Relaxed point defects in GaIn7Se8 (R3m)

Each is one defect in a periodic cell, named by the atoms that it adds and removes. Nearby atoms may have rearranged, and its site needn't be the most stable one. Unless it was free, the lattice is the bulk crystal's, which may come from another functional.

One In vacancy (Ga3In20Se24, charge -1), relaxed in r2SCAN+rVV10:
47
Lattice="0 4.6023 -8.3737 0 -9.2047 -8.3737 -11.9572 6.9035 0" pbc="T T T"
In -11.912 2.237 -14.154
In -5.959 -1.164 -13.971
In -2.026 -1.127 -14.02
In -7.996 2.252 -13.964
Se -11.682 4.73 -13.339
Se -3.959 -2.301 -12.664
Se -5.937 1.169 -12.724
Se -10.002 1.166 -12.64
Se -11.935 6.908 -9.753
Se -5.892 -3.393 -9.588
Se -2.084 -3.38 -9.627
Se -3.993 -0.112 -9.586
Se -6.083 3.525 -9.634
Se -1.904 3.523 -9.574
Se -8.004 6.775 -9.604
Se -11.715 0.018 -9.093
Se -8.248 0.157 -9.106
Se -9.88 3.23 -9.071
In -2.039 -5.747 -8.399
Ga -3.974 -2.313 -8.429
In -0.029 -2.241 -8.366
In -1.952 1.13 -8.391
In -5.961 1.189 -8.354
Ga -7.949 4.602 -8.382
In -4.014 4.622 -8.376
In -5.975 8.025 -8.395
In -9.992 8.053 -8.376
In -7.997 -2.34 -8.348
In -9.945 1.141 -7
In -3.977 -2.318 -5.772
In -7.923 4.622 -5.762
In -0.028 -2.259 -5.607
In -1.972 1.134 -5.594
In -5.942 1.185 -5.603
In -3.989 4.607 -5.586
In -9.974 8.09 -5.579
Se -8.235 0.158 -4.876
Se -9.941 3.161 -4.927
Se -3.983 -0.063 -4.361
Se -1.939 3.477 -4.364
Se -2.036 -3.428 -4.346
Se -6.001 3.488 -4.31
Se -11.94 6.922 -4.259
Se -7.978 6.88 -4.348
Se -3.991 2.286 -1.356
Se -10.056 5.776 -1.274
Ga -11.925 6.864 -0.026

One In vacancy (Ga3In20Se24, charge -3), relaxed in r2SCAN+rVV10:
47
Lattice="0 4.6023 -8.3737 0 -9.2047 -8.3737 -11.9572 6.9035 0" pbc="T T T"
In -5.964 -1.17 -16.67
In -0.011 -4.558 -14.107
In -5.971 -1.171 -13.891
In -1.967 -1.193 -13.939
In -7.979 2.414 -13.909
Se -11.846 4.628 -12.869
Se -10.004 1.189 -12.715
Se -5.935 1.181 -12.723
Se -3.98 -2.309 -12.6
Se -7.974 0.009 -9.732
Se -11.945 6.921 -9.671
Se -5.899 -3.407 -9.469
Se -2.066 -3.408 -9.512
Se -3.98 -0.096 -9.479
Se -6.074 3.51 -9.503
Se -1.933 3.481 -9.515
Se -7.976 6.843 -9.533
Se -11.867 -0.076 -9.38
Se -9.847 3.375 -9.364
Ga -0.034 -9.147 -8.374
Ga -3.967 -2.312 -8.377
In -11.871 4.606 -8.36
Ga -8.037 4.604 -8.401
In -1.961 -5.819 -8.343
In -8.003 -2.117 -8.328
In -6.136 1.1 -8.342
In -1.949 1.122 -8.312
In -4.004 4.616 -8.311
In -9.99 8.057 -8.319
In -9.841 1.074 -6.562
In -8.013 4.593 -5.762
In -3.969 -2.32 -5.74
In -6.079 1.096 -5.55
In -11.912 4.608 -5.58
In -1.959 1.141 -5.533
In -3.983 4.604 -5.532
In -9.975 8.062 -5.533
Se -9.927 3.336 -4.529
Se -2.016 -3.434 -4.353
Se -3.985 -0.049 -4.362
Se -6.027 3.468 -4.357
Se -1.953 3.468 -4.304
Se -7.983 6.844 -4.316
Se -8.016 0.032 -4.228
Se -11.946 6.898 -4.223
Se -4.012 2.289 -1.268
Se -10.061 5.817 -1.114

One In vacancy (Ga3In20Se24, charge -2, atomic moments summing to 0.7 μB), relaxed in r2SCAN+rVV10:
47
Lattice="0 4.6023 -8.3737 0 -9.2047 -8.3737 -11.9572 6.9035 0" pbc="T T T"
In -11.944 2.282 -14.148
In -5.962 -1.161 -13.964
In -1.992 -1.17 -13.999
In -7.981 2.307 -13.96
Se -11.757 4.67 -13.135
Se -3.974 -2.308 -12.663
Se -10.003 1.174 -12.689
Se -5.929 1.17 -12.731
Se -11.94 6.919 -9.743
Se -5.881 -3.402 -9.581
Se -2.065 -3.399 -9.594
Se -3.976 -0.121 -9.581
Se -6.08 3.522 -9.608
Se -1.927 3.494 -9.577
Se -7.985 6.816 -9.604
Se -11.791 -0.043 -9.254
Se -8.182 0.122 -9.299
Se -9.852 3.327 -9.246
In -2.008 -5.79 -8.391
In -7.981 -2.28 -8.357
Ga -3.965 -2.322 -8.432
In -1.954 1.121 -8.381
In -5.997 1.151 -8.373
In -11.928 4.648 -8.381
Ga -7.98 4.622 -8.411
In -4.013 4.619 -8.376
In -5.964 8.033 -8.382
In -9.989 8.056 -8.376
In -9.952 1.148 -6.974
In -3.974 -2.321 -5.778
In -7.968 4.624 -5.777
In -5.981 1.147 -5.607
In -1.974 1.134 -5.589
In -11.939 4.635 -5.609
In -3.99 4.605 -5.589
In -9.974 8.083 -5.58
Se -9.925 3.256 -4.753
Se -8.181 0.13 -4.696
Se -2.023 -3.431 -4.382
Se -3.981 -0.066 -4.371
Se -6.014 3.482 -4.358
Se -1.957 3.467 -4.36
Se -11.945 6.922 -4.264
Se -7.975 6.884 -4.349
Se -3.999 2.286 -1.347
Se -10.06 5.792 -1.228
Ga -0.009 -0.011 -0.035

One Ga vacancy (Ga2In21Se24, charge -1), relaxed in r2SCAN+rVV10:
47
Lattice="0 4.6023 -8.3737 0 -9.2047 -8.3737 -11.9572 6.9035 0" pbc="T T T"
In -5.919 -1.18 -16.684
In -11.955 2.31 -15.341
In -5.951 -1.171 -13.9
In -2.047 -1.131 -13.923
In -7.937 2.352 -13.942
Se -10.226 1.307 -13.229
Se -11.955 4.3 -13.222
Se -5.943 1.17 -12.686
Se -3.986 -2.301 -12.561
Se -7.98 0.014 -9.707
Se -11.953 6.878 -9.714
Se -5.861 -3.421 -9.528
Se -2.058 -3.365 -9.543
Se -4.003 -0.104 -9.518
Se -9.896 3.538 -9.546
Se -6.09 3.485 -9.531
Se -7.947 6.8 -9.523
Se -11.956 -0.269 -9.051
Se -1.754 3.587 -9.048
Ga -3.972 -2.302 -8.367
Ga -7.982 4.601 -8.372
In -2.056 -5.715 -8.306
In -7.914 -2.243 -8.322
In -6.034 1.124 -8.313
In -1.955 1.071 -8.304
In -9.898 1.187 -8.309
In -11.955 4.664 -8.29
In -4.039 4.663 -8.321
In -9.992 7.975 -8.305
In -3.976 -2.305 -5.712
In -7.978 4.599 -5.717
In -9.907 1.168 -5.552
In -4.017 4.65 -5.567
In -5.997 1.129 -5.529
In -1.946 1.092 -5.543
In -11.952 4.671 -5.499
In -10.005 7.993 -5.542
Se -1.723 3.611 -4.857
Se -2.017 -3.409 -4.287
Se -3.978 -0.047 -4.301
Se -9.932 3.49 -4.287
Se -6.014 3.471 -4.315
Se -7.97 6.856 -4.301
Se -7.964 0.005 -4.19
Se -11.956 6.916 -4.117
Se -3.972 2.317 -1.332
Se -10.198 5.887 -0.678

One Ga vacancy (Ga2In21Se24, charge -2, atomic moments summing to 0.7 μB), relaxed in r2SCAN+rVV10:
47
Lattice="0 4.6023 -8.3737 0 -9.2047 -8.3737 -11.9572 6.9035 0" pbc="T T T"
In -5.921 -1.183 -16.694
In 0.001 -4.604 -15.302
In -5.95 -1.171 -13.91
In -1.996 -1.139 -13.926
In -7.968 2.313 -13.931
Se -10.153 1.273 -13.015
Se -11.955 4.374 -13.038
Se -5.928 1.165 -12.692
Se -3.975 -2.299 -12.6
Se -7.982 0.005 -9.678
Se -11.954 6.904 -9.665
Se -5.848 -3.422 -9.529
Se -2.065 -3.353 -9.542
Se -4.008 -0.113 -9.518
Se -9.889 3.549 -9.542
Se -6.106 3.484 -9.53
Se -7.943 6.789 -9.524
Se -11.956 -0.168 -9.239
Se -1.859 3.532 -9.245
Ga -3.972 -2.302 -8.368
Ga -7.983 4.602 -8.371
In -2.01 -5.723 -8.326
In -7.936 -2.282 -8.327
In -6.033 1.121 -8.32
In -1.985 1.122 -8.3
In -9.943 1.178 -8.326
In -4.018 4.622 -8.325
In -11.955 4.666 -8.299
In -9.965 8.026 -8.305
In -3.974 -2.303 -5.714
In -7.979 4.599 -5.716
In -9.955 1.159 -5.552
In -3.982 4.614 -5.555
In -5.998 1.128 -5.536
In -1.966 1.146 -5.523
In -11.953 4.669 -5.505
In -9.984 8.049 -5.527
Se -1.797 3.574 -4.637
Se -2.02 -3.406 -4.294
Se -3.991 -0.052 -4.303
Se -9.931 3.493 -4.294
Se -6.023 3.465 -4.32
Se -7.958 6.852 -4.306
Se -7.975 0.001 -4.227
Se -11.954 6.921 -4.157
Se -3.969 2.306 -1.304
Se -10.094 5.833 -0.874

One Se vacancy (Ga3In21Se23, charge +2), relaxed in r2SCAN+rVV10:
47
Lattice="0 4.6023 -8.3737 0 -9.2047 -8.3737 -11.9572 6.9035 0" pbc="T T T"
In -5.942 -1.163 -16.708
In -0.335 -4.423 -14.327
In -7.639 2.506 -14.128
In -5.952 -1.157 -13.937
In -2.019 -1.154 -13.887
Se -1.887 -5.723 -12.685
Se -5.963 1.176 -12.682
Se -11.94 4.479 -12.687
Se -3.999 -2.289 -12.578
Se -7.976 4.547 -12.578
Se -0.047 -0.035 -9.698
Se -7.976 0.067 -9.701
Se -0.005 -6.938 -9.582
Se -5.858 -3.41 -9.562
Se -1.947 3.491 -9.602
Se -7.935 6.772 -9.555
Se -2.082 -3.393 -9.504
Se -4.003 -0.1 -9.517
Se -9.88 3.5 -9.509
Se -6.06 3.509 -9.502
In -7.967 -2.255 -8.521
In -9.992 8.038 -8.538
Ga -3.979 -2.289 -8.361
Ga -7.973 4.584 -8.358
In -2.028 -5.754 -8.304
In -0.001 -2.281 -8.297
In -9.942 1.139 -8.306
In -6.002 1.147 -8.301
In -1.98 1.144 -8.342
In -3.982 4.646 -8.311
In -9.981 7.683 -5.768
In -3.944 -2.291 -5.709
In -7.955 4.55 -5.709
In -1.979 1.154 -5.568
In -9.947 1.111 -5.534
In -5.964 1.152 -5.513
In -11.955 4.578 -5.512
In -3.989 4.631 -5.517
Se -2.03 -3.435 -4.277
Se -3.956 -0.038 -4.302
Se -9.915 3.44 -4.299
Se -6.002 3.473 -4.282
Se -7.988 6.882 -4.331
Se -11.93 6.943 -4.239
Se -3.973 2.304 -1.283
Se -10.072 5.826 -1.236
Ga -0.048 0.034 -0.206

One Se vacancy (Ga3In21Se23, charge -2), relaxed in r2SCAN+rVV10:
47
Lattice="0 4.6023 -8.3737 0 -9.2047 -8.3737 -11.9572 6.9035 0" pbc="T T T"
In -11.562 2.449 -14.117
In -1.98 -1.09 -13.953
In -5.969 -1.129 -13.898
In -8.709 1.944 -13.833
Se -1.725 -5.659 -12.816
Se -6.12 1.225 -12.767
Se -3.936 -2.282 -12.656
Se -0.035 -2.225 -12.66
Se -7.994 4.46 -12.678
Se -0.022 -0.029 -9.789
Se -11.946 -0.056 -9.607
Se -8.024 -0.086 -9.625
Se -1.958 3.493 -9.643
Se -7.969 6.79 -9.58
Se -5.938 -3.416 -9.514
Se -2.112 -3.4 -9.509
Se -4.017 -0.127 -9.537
Se -9.88 3.463 -9.537
Se -6.058 3.466 -9.548
In -1.993 -5.787 -8.351
Ga -4.044 -2.324 -8.367
In 0.001 -2.234 -8.373
In -1.947 1.138 -8.424
Ga -7.962 4.607 -8.437
Ga -0.049 4.601 -8.394
In -9.959 1.096 -8.283
In -6.055 1.089 -8.337
In -3.969 4.6 -8.344
In -5.985 8.024 -8.311
In -8.098 -2.391 -8.202
In -10.047 7.967 -8.229
In -7.908 4.595 -5.795
In -4.111 -2.286 -5.73
In -6.027 1.055 -5.559
In -1.857 1.209 -5.644
In -3.862 4.612 -5.563
In -11.897 4.756 -5.591
In -9.927 1.139 -5.501
In -9.661 8.385 -5.412
Se -2.041 -3.32 -4.422
Se -3.899 0.01 -4.419
Se -5.944 3.424 -4.401
Se -9.892 3.523 -4.387
Se -7.849 6.731 -4.3
Se -11.812 7.052 -4.322
Se -3.993 2.295 -1.281
Se -10.134 5.737 -1.211

One Se vacancy (Ga3In21Se23, charge -4), relaxed in r2SCAN+rVV10:
47
Lattice="0 4.6023 -8.3737 0 -9.2047 -8.3737 -11.9572 6.9035 0" pbc="T T T"
In -5.989 -1.143 -16.662
In -11.879 2.224 -14.496
In -8.016 2.293 -14.445
In -5.992 -1.161 -13.871
In -1.958 -1.194 -13.891
Se -9.951 1.123 -12.927
Se -6.023 1.215 -12.772
Se -1.869 -5.71 -12.707
Se -11.932 4.458 -12.749
Se -7.995 4.476 -12.65
Se -3.969 -2.3 -12.582
Se -0.085 -0.049 -9.679
Se -7.96 0.186 -9.708
Se -2.082 3.43 -9.561
Se -0.003 -6.853 -9.539
Se -5.786 -3.419 -9.476
Se -7.955 6.776 -9.472
Se -2.017 -3.35 -9.42
Se -4.016 -0.111 -9.411
Se -6.075 3.53 -9.4
Se -9.876 3.58 -9.389
In -8.516 -2.541 -9.103
In -10.034 8.589 -8.723
In -1.969 -5.743 -8.285
Ga -3.972 -2.323 -8.311
In -9.938 1.138 -8.305
In -6.06 1.117 -8.253
In -1.946 1.156 -8.288
Ga -7.959 4.669 -8.278
In -3.962 4.618 -8.241
In -11.921 4.747 -8.196
In -9.987 7.926 -5.81
In -4.006 -2.334 -5.684
In -7.966 4.674 -5.628
In -9.94 1.111 -5.517
In -6.042 1.101 -5.487
In -1.923 1.14 -5.484
In -3.937 4.581 -5.474
In 0 -2.216 -5.42
Se -2.035 -3.458 -4.283
Se -3.982 -0.049 -4.306
Se -9.919 3.466 -4.256
Se -6.01 3.451 -4.275
Se -7.966 6.878 -4.19
Se -11.945 6.925 -4.075
Se -3.968 2.298 -1.184
Ga -11.507 6.6 -0.621

One Se vacancy (Ga3In21Se23, charge +1, atomic moments summing to 0.6 μB), relaxed in r2SCAN+rVV10:
47
Lattice="0 4.6023 -8.3737 0 -9.2047 -8.3737 -11.9572 6.9035 0" pbc="T T T"
In -5.911 -1.175 -16.711
In -11.792 2.186 -14.21
In -8.24 2.133 -13.999
In -5.924 -1.17 -13.932
In -1.99 -1.191 -13.889
Se -6.079 1.182 -12.774
Se -11.909 4.425 -12.75
Se -1.819 -5.725 -12.739
Se -8.025 4.443 -12.672
Se -3.98 -2.313 -12.571
Se -7.976 0.031 -9.67
Se -0.021 -0.02 -9.661
Se -1.906 3.497 -9.564
Se -5.878 -3.404 -9.542
Se -2.079 -3.402 -9.501
Se -11.948 -0.078 -9.524
Se -4.004 -0.105 -9.546
Se -9.877 3.512 -9.521
Se -6.051 3.506 -9.507
Se -7.947 6.783 -9.523
In -9.984 8.076 -8.453
In -8.002 -2.288 -8.448
Ga -3.987 -2.289 -8.366
Ga -7.963 4.586 -8.364
In -2.027 -5.769 -8.298
In -0.001 -2.277 -8.299
In -5.997 1.137 -8.308
In -1.998 1.133 -8.337
In -9.933 1.155 -8.303
In -3.964 4.648 -8.315
In -4.033 -2.294 -5.718
In -7.982 4.625 -5.713
In -2.008 1.141 -5.557
In -9.962 8.425 -5.63
In -9.949 1.137 -5.526
In -6.011 1.091 -5.525
In -3.928 4.615 -5.528
In -11.935 4.662 -5.517
Se -8.055 6.982 -4.442
Se -2.038 -3.42 -4.33
Se -3.983 -0.056 -4.292
Se -9.918 3.47 -4.306
Se -6.007 3.464 -4.335
Se -11.857 7.048 -4.338
Se -3.956 2.297 -1.312
Se -10.043 5.801 -1.339
Ga -11.912 6.876 -0.152

One Se vacancy (Ga3In21Se23, charge -3, atomic moments summing to 0.6 μB), relaxed in r2SCAN+rVV10:
47
Lattice="0 4.6023 -8.3737 0 -9.2047 -8.3737 -11.9572 6.9035 0" pbc="T T T"
In -5.948 -1.14 -16.719
In -0.044 -4.585 -14.259
In -8.142 2.224 -14.299
In -5.993 -1.177 -13.933
In -1.975 -1.189 -13.887
Se -10.06 1.118 -12.794
Se -6.057 1.203 -12.826
Se -3.994 -2.313 -12.612
Se -11.939 4.567 -12.644
Se -7.985 -0.012 -9.654
Se -0.014 -6.856 -9.552
Se -11.899 6.976 -9.64
Se -5.891 -3.377 -9.473
Se -2.033 -3.334 -9.461
Se -3.936 -0.084 -9.471
Se -6.034 3.471 -9.482
Se -1.858 3.514 -9.504
Se -9.851 3.554 -9.468
Se -7.876 6.717 -9.548
In -8.675 -2.647 -8.792
Ga -11.534 -2.333 -8.62
In -9.804 8.44 -8.587
Ga -4.002 -2.305 -8.369
In -1.972 -5.723 -8.286
In -9.921 1.142 -8.34
In -6.036 1.069 -8.331
In -1.894 1.187 -8.282
Ga -7.916 4.616 -8.344
In -3.92 4.607 -8.312
In -11.899 4.752 -8.279
In -4.025 -2.32 -5.735
In -7.972 4.647 -5.703
In -10.005 7.965 -5.725
In -9.966 1.126 -5.552
In -6.023 1.093 -5.559
In -0.01 -2.238 -5.497
In -1.946 1.146 -5.482
In -3.969 4.584 -5.535
Se -2.056 -3.432 -4.324
Se -8 -0.13 -4.349
Se -3.997 -0.061 -4.321
Se -6.028 3.44 -4.338
Se -9.92 3.48 -4.315
Se -1.969 3.478 -4.276
Se -7.971 6.859 -4.269
Se -11.95 6.899 -4.133
Se -3.931 2.301 -1.232

One interstitial In atom (Ga3In22Se24, charge +3), relaxed in r2SCAN+rVV10:
49
Lattice="0 4.6023 -8.3737 0 -9.2047 -8.3737 -11.9572 6.9035 0" pbc="T T T"
In -0.157 -4.586 -14.003
In -5.886 -1.077 -13.963
In -2.003 -1.161 -13.859
In -7.826 2.322 -13.761
Se -10 1.006 -12.922
Se -0.027 -2.378 -12.603
Se -4.015 -2.301 -12.599
Se -5.837 1.153 -12.593
Se -7.955 4.583 -12.49
In -9.983 -1.159 -11.168
Se -0.144 -0.089 -9.854
Se -7.822 6.705 -9.7
Se -5.912 -3.375 -9.572
Se -2.114 -3.41 -9.571
Se -4.006 -0.107 -9.566
Se -9.87 3.427 -9.576
Se -6.037 3.464 -9.559
Se -1.867 3.539 -9.592
Se -8.026 -0.033 -9.519
Se -11.897 -0.109 -9.383
In -9.974 7.888 -8.899
Ga -7.962 4.551 -8.451
In -5.943 -5.751 -8.376
Ga -3.995 -2.292 -8.393
In -0.006 -2.311 -8.41
In -1.974 1.158 -8.404
In -2.134 -5.703 -8.285
In -5.883 1.186 -8.258
In -3.969 4.639 -8.347
Ga -0.11 4.585 -8.255
In -7.828 -2.298 -8.145
In -9.922 1.221 -8.119
In -9.981 8.062 -6.157
In -8.001 4.508 -5.794
In -3.967 -2.281 -5.743
In -2.09 1.236 -5.618
In -11.928 4.509 -5.624
In -4.013 4.636 -5.564
In -6.002 1.139 -5.457
In -9.954 1.124 -5.361
Se -11.852 6.985 -4.556
Se -8.101 6.959 -4.596
Se -2.009 -3.391 -4.337
Se -3.955 -0.046 -4.308
Se -9.921 3.52 -4.259
Se -6.052 3.52 -4.329
Se -2.035 3.458 -4.242
Se -3.974 2.296 -1.324
Se -10.03 5.943 -1.019

One interstitial In atom (Ga3In22Se24, charge -1), relaxed in r2SCAN+rVV10:
49
Lattice="0 4.6023 -8.3737 0 -9.2047 -8.3737 -11.9572 6.9035 0" pbc="T T T"
Ga -11.831 2.326 -16.613
In -6.032 -1.259 -14.01
In -11.944 2.332 -13.974
In -2.07 -1.233 -13.94
In -8.119 2.429 -13.889
Se -5.925 1.202 -13.019
Se -4.063 -2.332 -12.643
Se -0.108 -2.306 -12.575
Se -8.019 -2.243 -12.601
Se -10.024 1.183 -12.552
Se -8.115 4.518 -12.318
In -4.081 2.395 -11.012
Se -3.434 -0.463 -10.105
Se -1.932 -3.619 -9.552
Se -7.743 0.082 -9.552
Se -11.863 6.945 -9.616
Se -5.921 -3.436 -9.538
Se -8.043 6.844 -9.485
Se -11.768 -0.133 -9.424
Se -9.845 3.452 -9.402
Se -1.851 3.518 -9.322
Se -6.194 3.606 -9.3
Ga -3.865 -2.353 -8.697
In -2.094 0.994 -8.355
In -11.938 4.639 -8.363
In -5.933 7.987 -8.396
In -1.926 -5.925 -8.318
In -7.93 -2.185 -8.292
In -5.448 1.106 -8.241
In -4.031 4.639 -8.204
Ga -8.074 4.71 -8.207
In -9.984 8.097 -8.222
In -9.7 1.119 -8.147
In -4.053 -2.103 -6.108
In -2.039 1.105 -5.59
In -6.546 1.36 -5.631
In -8.033 4.644 -5.56
In -11.905 4.67 -5.606
In -4.089 4.53 -5.46
In -10.046 8.093 -5.454
In -9.977 1.11 -5.378
Se -2.137 -3.349 -4.626
Se -4.212 0.047 -4.552
Se -1.985 3.421 -4.333
Se -0.079 -0.019 -4.195
Se -10.013 3.49 -4.213
Se -6.093 3.559 -4.109
Se -3.939 2.224 -1.302
Se -10.001 5.828 -1.096

One interstitial In atom (Ga3In22Se24, charge -3), loosely relaxed in r2SCAN+rVV10:
49
Lattice="0 4.6023 -8.3737 0 -9.2047 -8.3737 -11.9572 6.9035 0" pbc="T T T"
In -0.125 -4.583 -14.111
In -6.048 -1.219 -14.033
In -2.174 -1.209 -13.948
In -8.132 2.501 -13.927
Se -5.983 1.244 -13.003
Se -0.177 -2.334 -12.654
Se -10.099 1.246 -12.676
Se -4.137 -2.149 -12.496
Se -8.144 4.586 -12.359
In -4.112 2.599 -11.032
Se -3.453 -0.368 -9.987
Se -1.411 3.376 -9.786
Se -7.903 -0.02 -9.667
Se -11.793 6.803 -9.67
Se -1.977 -3.691 -9.543
Se -5.845 -3.525 -9.528
Se -8.006 6.759 -9.467
Se -11.787 -0.122 -9.427
Se -9.917 3.405 -9.395
Se -6.362 3.473 -9.349
Ga -3.845 -2.364 -8.679
Ga -11.792 -2.346 -8.384
In -1.912 1.135 -8.45
In -5.827 7.805 -8.408
In -2.022 -6.054 -8.328
In -0.031 -2.338 -8.343
In -7.842 -2.237 -8.315
In -5.584 0.949 -8.314
In -9.955 8.048 -8.294
Ga -8.101 4.613 -8.179
In -9.709 1.091 -8.142
In -3.926 3.841 -8.107
In -4.097 -2.091 -6.11
In -2.104 1.274 -5.7
In -6.675 1.552 -5.716
In -0.022 -2.162 -5.596
In -8.037 4.58 -5.527
In -4.421 4.768 -5.508
In -10.053 8.136 -5.541
In -10.046 1.146 -5.386
Se -4.26 0.135 -4.686
Se -2.173 -3.321 -4.624
Se -2.142 3.554 -4.415
Se -0.12 0.118 -4.291
Se -8.062 6.977 -4.286
Se -10.118 3.525 -4.206
Se -6.186 3.551 -3.913
Se -3.914 1.846 -1.162
Se -9.865 5.791 -1.13

One interstitial Ga atom (Ga4In21Se24, charge +3), relaxed in r2SCAN+rVV10:
49
Lattice="0 4.6023 -8.3737 0 -9.2047 -8.3737 -11.9572 6.9035 0" pbc="T T T"
In -0.007 -4.594 -14.11
In -6.076 -1.235 -14.129
In -1.896 -1.235 -14.131
In -8.15 2.424 -13.972
Se -5.876 1.106 -12.785
Se -1.949 -5.706 -12.661
Se -0.025 -2.336 -12.696
Se -3.986 -2.198 -12.72
Se -10.017 1.182 -12.669
Se -7.999 4.593 -12.546
Ga -3.984 0.016 -11.647
Se -7.973 0.017 -9.677
Se -11.956 6.919 -9.677
Se -5.906 -3.397 -9.64
Se -2.069 -3.394 -9.64
Se -11.904 -0.125 -9.605
Se -6.088 3.519 -9.551
Se -1.884 3.517 -9.552
Se -8.026 6.778 -9.607
Se -9.891 3.5 -9.52
Se -3.986 -0.053 -9.25
In -1.991 -5.801 -8.512
Ga -3.988 -2.483 -8.46
Ga -11.929 -2.28 -8.388
In -7.945 -2.273 -8.387
In -0.029 -2.273 -8.384
Ga -7.996 4.628 -8.381
In -3.985 4.646 -8.402
In -9.963 1.136 -8.316
In -9.965 8.039 -8.32
In -6.202 1.259 -8.227
In -1.771 1.257 -8.227
In -3.991 -2.23 -5.86
In -7.969 4.61 -5.73
In -3.984 4.412 -5.618
In -11.782 4.724 -5.596
In -6.032 1.14 -5.465
In -1.942 1.14 -5.464
In -9.964 1.156 -5.532
In -9.965 8.061 -5.536
Se -2.099 -3.496 -4.415
Se -3.988 -0.089 -4.353
Se -9.916 3.48 -4.29
Se -6.022 3.5 -4.289
Se -7.949 6.871 -4.321
Se -11.932 6.895 -4.174
Se -3.987 2.269 -1.4
Se -10.036 5.797 -1.154
In -5.983 3.401 -0.137

One interstitial Ga atom (Ga4In21Se24, charge -1), loosely relaxed in r2SCAN+rVV10:
49
Lattice="0 4.6023 -8.3737 0 -9.2047 -8.3737 -11.9572 6.9035 0" pbc="T T T"
Ga -11.881 2.313 -16.644
In -0.006 -4.588 -14
In -6.013 -1.237 -13.975
In -2.066 -1.213 -13.919
In -8.084 2.411 -13.86
Se -5.892 1.212 -12.947
Se -4.048 -2.36 -12.648
Se -0.09 -2.319 -12.601
Se -10.032 1.176 -12.577
Se -8.12 4.515 -12.311
Ga -4.062 2.35 -11.038
Se -3.478 -0.428 -10.135
Se -1.949 -3.578 -9.55
Se -11.911 6.958 -9.601
Se -5.928 -3.419 -9.528
Se -7.735 0.088 -9.533
Se -8.032 6.847 -9.478
Se -11.813 -0.125 -9.426
Se -9.856 3.456 -9.408
Se -1.887 3.505 -9.388
Se -6.161 3.583 -9.395
Ga -3.884 -2.306 -8.69
In -5.943 8.012 -8.363
In -1.95 -5.878 -8.301
In -7.931 -2.18 -8.269
In -2.181 1.023 -8.347
In -4.035 4.63 -8.25
In -11.945 4.657 -8.349
Ga -8.033 4.679 -8.252
In -9.731 1.113 -8.17
In -5.461 1.145 -8.237
In -10.003 8.092 -8.241
In -4.031 -2.101 -6.074
In -2.037 1.093 -5.572
In -6.463 1.305 -5.576
In -7.997 4.617 -5.596
In -11.913 4.66 -5.584
In -4.079 4.517 -5.5
In -10.034 8.081 -5.475
In -9.955 1.105 -5.398
Se -2.139 -3.344 -4.562
Se -4.174 0.003 -4.461
Se -1.99 3.419 -4.33
Se -8.013 6.935 -4.251
Se -0.057 -0.016 -4.192
Se -9.987 3.484 -4.233
Se -6.069 3.555 -4.117
Se -3.952 2.26 -1.284
Se -10.005 5.839 -1.091

One interstitial Ga atom (Ga4In21Se24, charge -3), relaxed in r2SCAN+rVV10:
49
Lattice="0 4.6023 -8.3737 0 -9.2047 -8.3737 -11.9572 6.9035 0" pbc="T T T"
Ga -8.484 0.699 -15.703
In -2.013 -1.081 -13.997
In -5.974 -1.132 -13.893
In -11.944 2.187 -13.921
In -8.393 2.364 -13.591
Se -0.005 -2.307 -12.794
Se -6.036 1.216 -12.693
Se -3.908 -2.27 -12.63
Se -10.31 1.168 -12.113
Se -0.269 -0.176 -10.11
Se -5.528 -3.474 -9.853
Se -1.816 -3.626 -9.745
Se -7.928 -0.115 -9.672
Se -3.985 -0.108 -9.598
Se -6.054 3.562 -9.597
Se -9.801 3.476 -9.498
Se -1.952 3.513 -9.485
Se -8.058 6.846 -9.498
Se -11.929 -0.309 -9.366
Ga -3.7 -2.448 -8.608
In -1.913 1.062 -8.481
In -11.934 4.665 -8.471
In -2.034 -5.866 -8.379
In -9.86 1.029 -8.362
In -6.001 1.167 -8.423
Ga -7.93 4.666 -8.408
In -6.161 -5.512 -8.288
In -4.031 4.654 -8.302
Ga -0.011 4.403 -8.187
In -10.411 7.565 -8.223
In -6.769 -1.914 -7.878
In -4.284 -2.244 -6.008
In -8.016 4.669 -5.779
In -0.112 -2.177 -5.693
In -1.912 1.107 -5.692
In -6.02 1.151 -5.653
In -9.93 1.181 -5.601
In -4.063 4.637 -5.536
In -9.783 8.311 -5.467
Se -2.168 -3.325 -4.512
Se -3.981 -0.06 -4.521
Se -10.035 3.555 -4.465
Se -2.097 3.376 -4.354
Se -6.102 3.48 -4.361
Se -7.936 6.816 -4.255
Se -11.914 6.95 -4.309
Se -7.972 0.18 -4.156
Se -4.098 2.295 -1.228
Se -10.109 5.543 -0.836

One interstitial Ga atom (Ga4In21Se24, charge -2, atomic moments summing to 0.5 μB), relaxed in r2SCAN+rVV10:
49
Lattice="0 4.6023 -8.3737 0 -9.2047 -8.3737 -11.9572 6.9035 0" pbc="T T T"
Ga -8.47 0.693 -15.674
In -0.021 -4.69 -13.971
In -2.017 -1.118 -13.982
In -5.992 -1.105 -13.915
In -8.328 2.384 -13.599
Se -0.007 -2.322 -12.765
Se -6.012 1.219 -12.686
Se -3.952 -2.273 -12.638
Se -10.293 1.101 -12.266
Se -0.205 -0.149 -9.98
Se -5.657 -3.463 -9.788
Se -1.894 -3.585 -9.717
Se -7.926 -0.061 -9.695
Se -3.986 -0.118 -9.585
Se -6.054 3.598 -9.64
Se -9.831 3.462 -9.524
Se -1.934 3.496 -9.492
Se -8.05 6.824 -9.482
Se -11.927 -0.271 -9.417
Ga -3.786 -2.444 -8.579
In -2.018 -5.857 -8.372
In -9.864 1.033 -8.356
In -1.95 1.071 -8.424
In -5.997 1.235 -8.449
In -11.955 4.612 -8.44
Ga -7.947 4.618 -8.413
In -6.061 -5.617 -8.316
In -4.018 4.653 -8.319
In -10.326 7.693 -8.294
Ga 0.001 4.447 -8.235
In -6.779 -1.771 -7.833
In -4.213 -2.28 -5.954
In -8.002 4.614 -5.778
In -0.095 -2.221 -5.66
In -6.017 1.146 -5.669
In -1.942 1.11 -5.639
In -9.946 1.173 -5.591
In -4.064 4.636 -5.547
In -9.885 8.175 -5.506
Se -2.141 -3.367 -4.476
Se -4.001 -0.068 -4.496
Se -10.019 3.534 -4.431
Se -6.083 3.468 -4.355
Se -2.087 3.404 -4.349
Se -7.953 6.817 -4.32
Se -11.956 6.903 -4.272
Se -7.971 0.185 -4.161
Se -4.047 2.288 -1.277
Se -10.035 5.634 -0.869
